Relaxed surfaces of Na2GeO3 (P31)

Miller indices refer to the conventional cell with roughly a = 6.1 Å, c = 7.7 Å. A slab's termination, or an adsorbate's site, needn't be the most stable one. Unless it was free, the lattice is the bulk crystal's, which may come from another functional.

A (10-10) slab (6 Ge, 12 Na and 18 O atoms), relaxed in r2SCAN with the first 14 atoms held:
36
Lattice="6.0502 0 0 0 7.9047 0 0 0 25.2294" pbc="T T F"
O 4.873 7.388 10.772
Ge 3.217 7.838 10.846
O 1.261 4.753 10.917
Na 0.848 2.542 10.954
Na 5.111 5.177 11.111
O 2.325 7.574 12.286
Na 3.828 2.739 12.65
Na 0.091 7.812 12.58
Na 2.065 5.374 12.922
O 5.967 2.118 12.956
O 4.249 4.939 13.193
Na 3.182 0.104 14.313
O 2.501 2.304 14.405
Ge 0.808 2.568 14.353
Na 0.55 3.358 7.38
O 2.351 2.13 7.811
O 0.703 5.433 8.141
Na 0.904 0.543 8.525
Na 4.682 6.261 8.562
O 5.255 2.203 8.755
Ge 3.574 2.538 8.935
O 3.434 4.377 9.214
Ge 1.86 5.312 9.412
O 2.5 7.011 9.413
O 3.018 1.733 10.515
O 0.547 4.348 14.666
Ge 4.994 5.224 14.714
O 5.449 6.985 14.79
O 0.054 1.698 15.725
O 1.933 7.283 16.08
Na 4.029 2.501 16.191
O 4.134 4.787 16.153
Na 1.927 5.026 16.182
Ge 0.301 7.861 16.193
Na 3.68 6.717 17.443
O 5.503 7.738 17.649
